Relaxed structures from a DFT study of gaseous SbOBr; name: bromooxoantimony

They can include metastable forms and fragments. An ion may have rearranged or come apart. Learned potentials proposed many of the starting structures.

The neutral form of SbOBr (1 Br, 1 O and 1 Sb atoms, singlet), relaxed in ωB97X-D3(BJ):
3
pbc="F F F"
Sb 0.181 0.773 0.409
O -1.449 0.104 0.697
Br 1.268 -0.877 -1.105

The cation of SbOBr (1 Br, 1 O and 1 Sb atoms, charge +1, doublet), relaxed in ωB97X-D3(BJ):
3
pbc="F F F"
Sb 0.301 0.841 0.435
O -1.402 0.003 0.6
Br 1.102 -0.843 -1.035

The anion of SbOBr (1 Br, 1 O and 1 Sb atoms, charge -1, doublet), relaxed in ωB97X-D3(BJ):
3
pbc="F F F"
Sb 0.109 0.791 0.501
O -1.551 0.021 0.651
Br 1.442 -0.812 -1.151
